Relaxed crystal structures

RbZn2(BO3)Cl2 (R32), relaxed in HSE06:
{"group": "R32", "cell": {"a": 4.979, "c": 27.78}, "sites": [["Rb", "3a", 0, 0, 0], ["Zn", "6c", 0, 0, 0.1926], ["B", "3b", 0, 0, 0.5], ["O", "9e", 0.7245, 0, 0.5], ["Cl", "6c", 0, 0, 0.2744]]}

NaBe2(BO3)F2 (C2), relaxed in HSE06:
{"group": "C2", "cell": {"a": 7.549, "b": 4.435, "c": 6.444, "beta": 109.07}, "sites": [["Na", "2b", 0, 0.25, 0.5], ["Be", "4c", 0.6918, -0.1149, 0.095], ["B", "2a", 0, -0.1202, 0], ["O", "2a", 0, 0.1884, 0], ["O", "4c", 0.1528, 0.7247, -0.009], ["F", "4c", 0.756, -0.0949, 0.3449]]}

Be2(BO3)(HF2) (C2), relaxed in HSE06:
{"group": "C2", "cell": {"a": 7.685, "b": 4.432, "c": 6.65, "beta": 121.98}, "sites": [["H", "2b", 0, 0, 0.5], ["Be", "4c", 0.7069, -0.002, 0.0888], ["B", "2a", 0, -0.0023, 0], ["O", "2a", 0, 0.3061, 0], ["O", "4c", 0.1524, 0.8432, -0.0036], ["F", "4c", 0.8291, -0.0001, 0.3698]]}

Be2(BO3)(HF2) (P1), relaxed in HSE06:
{"group": "P1", "cell": {"a": 5.153, "b": 4.396, "c": 4.796, "alpha": 60.44, "beta": 98.39, "gamma": 87.9}, "sites": [["B", "1a", 0, 0, 0], ["O", "1a", 0.7734, 0.1655, 0.0146], ["O", "1a", 0.0029, 0.7154, -0.0293], ["O", "1a", 0.2358, 0.1495, 0.0199], ["H", "1a", 0.1985, 0.3716, 0.023], ["Be", "1a", 0.5402, 0.9366, 0.1751], ["Be", "1a", 0.7368, 0.5763, 0.9103], ["F", "1a", 0.5483, 0.6151, 0.1243], ["F", "1a", 0.5854, 0.8003, 0.5464]]}

Be2(BO3)(HF2) (P2), relaxed in HSE06:
{"group": "P2", "cell": {"a": 4.787, "b": 4.552, "c": 4.946, "beta": 118.64}, "sites": [["B", "1a", 0, 0, 0], ["O", "1a", 0, 0.3001, 0], ["O", "2e", 0.2274, 0.841, 0.9649], ["Be", "2e", 0.1691, 0.5003, 0.8574], ["F", "1c", 0.5, 0.3654, 0], ["F", "1b", 0, 0.4754, 0.5], ["H", "1c", 0.5, 0.8938, 0]]}

Be2(BO3)(HF2) (P1), relaxed in HSE06:
{"group": "P1", "cell": {"a": 4.965, "b": 4.481, "c": 3.968, "alpha": 63.22, "beta": 66.64, "gamma": 83.6}, "sites": [["B", "1a", 0.5, 0.5, 0.25], ["Be", "1a", 0.3352, 0.0998, 0.0225], ["Be", "1a", 0.6965, 0.9096, 0.4328], ["F", "1a", 0.0165, -0.0132, 0.0879], ["O", "1a", 0.2678, 0.3963, 0.1725], ["O", "1a", 0.4628, 0.7913, 0.3127], ["O", "1a", 0.566, 0.2115, 0.5454], ["F", "1a", 0.7576, 0.6125, 0.8231], ["H", "1a", 0.1534, 0.5706, 0.0568]]}
